Relaxed structures from a DFT study of an ordered monolayer of the amine C4H11N (R-NH2 → RNH2*, R = butyl) on bare monoclinic HfO2(-111)

They can include metastable forms, forms that only their symmetry keeps from distorting, and reference structures, such as a clean host or a free molecule. Many lattices were held, and may come from another functional. Learned potentials proposed many of the starting structures, and made any amorphous part.

A slab (8 C, 22 H, 12 Hf, 2 N and 24 O atoms), relaxed in rev-vdW-DF2 with the first 12 atoms held:
68
Lattice="6.2653 3.6776 0 -5.6051 3.6776 0 0 0 36" pbc="T T F"
O -3.946 3.174 1
O 4.985 4.093 1.448
O -1.22 4.177 1.553
Hf -2.428 2.306 1.904
O 2.559 4.306 1.949
O 1.771 1.988 2.135
Hf 3.791 2.556 2.16
Hf 0.645 3.773 2.445
Hf -5.026 3.994 2.425
O 0.221 5.776 2.943
O -0.571 2.208 3.154
O -3.358 3.061 3.492
O 3.721 2.866 4.129
O 1.024 3.843 4.501
O 0.232 0.263 4.725
Hf -0.115 5.697 5.033
Hf -0.287 2.229 5.3
O -1.376 4.098 5.287
O -2.244 1.672 5.53
Hf -3.341 3.507 5.508
Hf 2.753 3.768 5.741
O 1.775 1.816 6.068
O 1.614 5.605 6.282
O 4.533 2.964 6.59
O -0.31 2.513 7.342
O -3.062 3.533 7.692
O 2.405 3.652 7.824
Hf 1.403 1.727 8.328
Hf 2.004 5.621 8.441
Hf 4.48 3.2 8.551
O 0.007 5.067 8.571
O -5.354 3.717 8.838
Hf -1.23 3.468 8.915
O 3.975 5.176 9.185
O -2.343 5.409 9.334
O 0.427 2.654 9.826
H 1.276 3.961 10.458
N 1.716 4.908 10.679
H 2.646 4.716 11.064
H -2.255 2.453 11.265
N -1.817 3.381 11.274
H -0.15 5.615 11.276
H -3.588 4.481 11.519
H -0.883 3.237 11.676
C 0.884 5.62 11.662
H 1.189 6.681 11.705
H -2.128 5.35 11.902
C -2.614 4.369 12.024
H 0.495 3.988 13.042
C 0.931 5.006 13.061
H 1.99 4.858 13.353
C -2.796 4.056 13.507
H -3.313 3.087 13.629
H 1.021 1.564 13.777
H -0.828 5.984 13.861
H 2.518 2.452 14.046
H -1.806 3.933 13.985
C 0.236 5.853 14.127
H 0.671 6.868 14.12
C 2.027 1.478 14.231
C 0.357 5.247 15.524
H -0.093 4.241 15.562
C 1.904 1.246 15.736
H 1.416 5.142 15.816
H -4.206 3.969 15.954
H 1.329 2.048 16.224
H -2.707 4.887 16.211
H -0.141 5.866 16.287

A slab (8 C, 22 H, 12 Hf, 2 N and 24 O atoms), relaxed in rev-vdW-DF2 with the first 12 atoms held:
68
Lattice="6.2653 3.6776 0 -5.6051 3.6776 0 0 0 36" pbc="T T F"
O -3.946 3.174 1
O 4.985 4.093 1.448
O -1.22 4.177 1.553
Hf -2.428 2.306 1.904
O 2.559 4.306 1.949
O 1.771 1.988 2.135
Hf 3.791 2.556 2.16
Hf 0.645 3.773 2.445
Hf -5.026 3.994 2.425
O 0.221 5.776 2.943
O -0.571 2.208 3.154
O -3.358 3.061 3.492
O 3.721 2.866 4.128
O 1.024 3.844 4.5
O 0.232 0.263 4.726
Hf -0.115 5.698 5.032
Hf -0.285 2.228 5.301
O -1.374 4.097 5.287
O -2.244 1.673 5.533
Hf -3.338 3.512 5.509
Hf 2.755 3.767 5.739
O 1.776 1.818 6.064
O 1.616 5.606 6.278
O 4.532 2.961 6.588
O -0.305 2.505 7.346
O -3.064 3.546 7.696
O 2.403 3.649 7.822
Hf 1.408 1.73 8.336
Hf 1.998 5.624 8.423
Hf 4.477 3.196 8.551
O -0.004 5.064 8.569
O -5.356 3.718 8.839
Hf -1.221 3.432 8.932
O 3.977 5.178 9.17
O -2.351 5.428 9.372
O 0.426 2.66 9.836
H 1.269 4.032 10.515
N 1.728 4.976 10.667
H 2.681 4.816 11.01
N -1.976 3.599 11.238
H -3.001 3.674 11.19
H -0.082 5.85 11.227
H -1.685 4.562 11.447
C 0.958 5.801 11.603
H 1.316 6.849 11.558
H -1.987 1.687 12.1
H -0.477 2.565 12.252
C -1.572 2.685 12.322
C 0.973 5.314 13.05
H 0.535 4.302 13.11
H 2.02 5.208 13.389
H -0.82 6.369 13.632
C -2.009 3.164 13.709
H -3.105 3.318 13.715
H 0.666 7.291 13.843
H -1.569 4.159 13.901
C 0.232 6.282 13.969
H 4.181 4.897 14.639
H -0.528 2.035 14.805
C -1.621 2.204 14.834
C 0.275 5.882 15.44
H -0.139 4.874 15.588
H 1.31 5.863 15.814
H -0.298 6.578 16.073
C -2.026 2.69 16.225
H -3.105 2.897 16.277
H -1.505 3.62 16.498
H -1.792 1.94 16.997

A slab (8 C, 22 H, 12 Hf, 2 N and 24 O atoms), relaxed in rev-vdW-DF2 with the first 12 atoms held:
68
Lattice="6.2653 3.6776 0 -5.6051 3.6776 0 0 0 36" pbc="T T F"
O -3.946 3.174 1
O 4.985 4.093 1.448
O -1.22 4.177 1.553
Hf -2.428 2.306 1.904
O 2.559 4.306 1.949
O 1.771 1.988 2.135
Hf 3.791 2.556 2.16
Hf 0.645 3.773 2.445
Hf -5.026 3.994 2.425
O 0.221 5.776 2.943
O -0.571 2.208 3.154
O -3.358 3.061 3.492
O 3.738 2.902 4.128
O 1.036 3.858 4.501
O 0.225 0.269 4.74
Hf -0.125 5.71 5.041
O -1.395 4.106 5.177
Hf -0.285 2.256 5.293
Hf -3.327 3.539 5.499
O -2.223 1.676 5.601
Hf 2.787 3.748 5.746
O 1.756 1.841 6.039
O 1.62 5.598 6.261
O 4.5 2.847 6.658
O -0.263 2.758 7.312
O -3.023 3.599 7.639
O 2.41 3.691 7.833
Hf 1.397 1.78 8.286
Hf 1.964 5.693 8.29
O 0.191 0.113 8.476
Hf 4.422 3.269 8.689
Hf -1.212 3.502 8.963
O 0.107 5.144 8.983
O -2.488 1.637 9.251
O -2.385 5.41 9.337
O 0.308 2.462 9.82
H -0.581 0.837 10.773
N 5.16 3.625 10.915
H 0.232 6.557 11.108
N -1.837 3.633 11.311
H -2.475 4.439 11.289
H -2.388 2.787 11.492
H 3.463 4.532 11.709
H 3.538 2.8 11.957
C 4.155 3.716 11.984
H -0.177 4.675 12.034
H -0.096 2.936 12.217
C -0.78 3.796 12.322
H -0.888 1.144 13.383
C 4.721 3.932 13.385
H -0.233 6.755 13.654
C -1.289 3.948 13.755
H -1.91 4.861 13.83
H -1.962 3.105 13.998
H 2.97 4.938 14.15
H 2.977 3.201 14.436
C 3.627 4.095 14.439
H 0.549 4.816 14.486
H 0.43 3.076 14.736
C -0.155 4.015 14.78
C 4.183 4.333 15.841
H -1.461 1.561 15.864
H 4.822 3.497 16.164
C -0.636 4.261 16.21
H -1.254 5.169 16.267
H -1.254 3.429 16.579
H 3.381 4.452 16.587
H 0.208 4.382 16.906

A slab (4 C, 11 H, 12 Hf, 1 N and 24 O atoms), relaxed in rev-vdW-DF2 with the first 12 atoms held:
52
Lattice="6.2653 3.6776 0 -5.6051 3.6776 0 0 0 36" pbc="T T F"
O -3.946 3.174 1
O 4.985 4.093 1.448
O -1.22 4.177 1.553
Hf -2.428 2.306 1.904
O 2.559 4.306 1.949
O 1.771 1.988 2.135
Hf 3.791 2.556 2.16
Hf 0.645 3.773 2.445
Hf -5.026 3.994 2.425
O 0.221 5.776 2.943
O -0.571 2.208 3.154
O -3.358 3.061 3.492
O 3.724 2.881 4.133
O 1.026 3.843 4.498
O 0.233 0.262 4.731
Hf -0.118 5.697 5.039
Hf -0.281 2.229 5.273
O -1.381 4.101 5.267
O -2.234 1.673 5.545
Hf -3.342 3.508 5.511
Hf 2.756 3.77 5.755
O 1.778 1.823 6.074
O 1.616 5.592 6.283
O 4.521 2.95 6.609
O -0.272 2.578 7.304
O -3.067 3.542 7.67
O 2.424 3.658 7.866
Hf 1.426 1.74 8.345
Hf 2.001 5.65 8.46
Hf 4.473 3.189 8.579
O 0.011 5.092 8.571
Hf -1.196 3.435 8.839
O -5.376 3.754 8.76
O -2.277 1.552 9.196
O -2.338 5.349 9.384
O 0.383 2.668 9.81
H 1.341 4.087 10.55
N 1.722 5.051 10.719
H 2.668 4.947 11.102
H 0.431 0.451 11.167
H -0.185 5.707 11.307
H -2.863 3.276 11.653
C 0.843 5.718 11.714
H 2.263 2.034 11.969
C -4.993 3.472 12.034
C -3.532 3.609 12.472
H 0.817 5.113 12.642
H -0.042 0.165 12.846
C -3.176 5.052 12.836
H -2.121 5.142 13.142
H -3.327 2.937 13.328
H 1.803 1.735 13.669

A slab (4 C, 11 H, 12 Hf, 1 N and 24 O atoms), relaxed in rev-vdW-DF2 with the first 12 atoms held:
52
Lattice="6.2653 3.6776 0 -5.6051 3.6776 0 0 0 36" pbc="T T F"
O -3.946 3.174 1
O 4.985 4.093 1.448
O -1.22 4.177 1.553
Hf -2.428 2.306 1.904
O 2.559 4.306 1.949
O 1.771 1.988 2.135
Hf 3.791 2.556 2.16
Hf 0.645 3.773 2.445
Hf -5.026 3.994 2.425
O 0.221 5.776 2.943
O -0.571 2.208 3.154
O -3.358 3.061 3.492
O 3.736 2.907 4.135
O 1.038 3.857 4.501
O 0.227 0.266 4.74
Hf -0.128 5.707 5.047
O -1.398 4.108 5.174
Hf -0.283 2.252 5.272
Hf -3.333 3.541 5.496
O -2.222 1.679 5.601
Hf 2.792 3.743 5.769
O 1.75 1.848 6.056
O 1.62 5.586 6.276
O 4.5 2.851 6.668
O -0.25 2.775 7.285
O -3.047 3.604 7.607
O 2.432 3.685 7.887
Hf 1.395 1.792 8.331
Hf 1.967 5.71 8.308
O 0.192 0.132 8.534
Hf 4.438 3.226 8.731
Hf -1.225 3.488 8.862
O 0.078 5.155 8.892
O -2.464 1.698 9.25
O -2.385 5.331 9.381
O 0.26 2.538 9.814
H -0.676 0.766 10.936
N 4.919 3.656 11.003
H 1.584 5.721 11.012
H 4.041 4.089 11.309
H -2.258 2.873 11.738
H -4.255 4.419 11.711
H -0.774 5.365 11.715
C 1.245 6.073 12.005
C -0.26 6.301 11.98
C -4.19 3.601 12.452
C -2.722 3.234 12.672
H 1.434 5.224 12.688
H -2.137 4.094 13.029
H -0.588 6.587 12.998
H -2.623 2.428 13.421
H -4.616 3.998 13.393

A slab (4 C, 11 H, 12 Hf, 1 N and 24 O atoms), relaxed in rev-vdW-DF2 with the first 12 atoms held:
52
Lattice="6.2653 3.6776 0 -5.6051 3.6776 0 0 0 36" pbc="T T F"
O -3.946 3.174 1
O 4.985 4.093 1.448
O -1.22 4.177 1.553
Hf -2.428 2.306 1.904
O 2.559 4.306 1.949
O 1.771 1.988 2.135
Hf 3.791 2.556 2.16
Hf 0.645 3.773 2.445
Hf -5.026 3.994 2.425
O 0.221 5.776 2.943
O -0.571 2.208 3.154
O -3.358 3.061 3.492
O 3.722 2.877 4.133
O 1.026 3.845 4.499
O 0.232 0.26 4.728
Hf -0.116 5.696 5.039
Hf -0.283 2.228 5.274
O -1.38 4.101 5.274
O -2.236 1.673 5.544
Hf -3.344 3.508 5.511
Hf 2.753 3.769 5.756
O 1.774 1.821 6.071
O 1.616 5.595 6.29
O 4.526 2.954 6.606
O -0.276 2.57 7.307
O -3.078 3.548 7.674
O 2.413 3.651 7.859
Hf 1.417 1.737 8.353
Hf 2.017 5.638 8.468
Hf 4.478 3.193 8.57
O 0.016 5.086 8.581
Hf -1.207 3.44 8.833
O -5.365 3.742 8.816
O -2.277 1.543 9.153
O -2.335 5.368 9.365
O 0.365 2.663 9.815
H 1.166 4.091 10.49
N 1.626 5.009 10.733
H -3.305 3.78 11.065
H 0.859 5.6 11.078
H 3.515 4.384 11.406
H -1.741 3.01 11.479
C 2.578 4.763 11.846
C -2.671 3.441 11.903
H -1.848 5.437 12.158
H 2.172 3.974 12.504
C -3.392 2.334 12.671
C -2.321 4.65 12.766
H 1.926 6.41 13.087
H 2.378 1.407 13.221
H -2.78 2.032 13.54
H -1.632 4.374 13.581
